Relaxed structures from a DFT study of gaseous GaH(OMe); name: hydrido(methoxo)gallium

They can include metastable forms and fragments. An ion may have rearranged or come apart. Learned potentials proposed many of the starting structures.

The neutral form of GaH(OMe) (1 C, 1 Ga, 4 H and 1 O atoms, doublet), relaxed in ωB97X-D3(BJ):
7
pbc="F F F"
Ga -1.419 -0.821 0.899
H -2.914 -0.326 1.151
C 0.914 0.218 -0.42
O -0.435 0.349 -0.031
H 1.503 1.037 0.005
H 0.991 0.271 -1.511
H 1.361 -0.729 -0.093

The cation of GaH(OMe) (1 C, 1 Ga, 4 H and 1 O atoms, charge +1, singlet), relaxed in ωB97X-D3(BJ):
7
pbc="F F F"
Ga -1.63 -0.4 0.744
H -2.866 -1.002 1.357
C 0.976 0.258 -0.449
O -0.362 0.464 0.075
H 1.334 1.242 -0.741
H 0.932 -0.401 -1.314
H 1.614 -0.16 0.328

The anion of GaH(OMe) (1 C, 1 Ga, 4 H and 1 O atoms, charge -1, singlet), relaxed in ωB97X-D3(BJ):
7
pbc="F F F"
Ga 0.546 -2.017 0.584
H -0.727 -1.33 1.556
C 0.017 0.694 -0.421
O 0.749 -0.481 -0.524
H -0.722 0.656 0.397
H -0.535 0.912 -1.356
H 0.672 1.566 -0.236
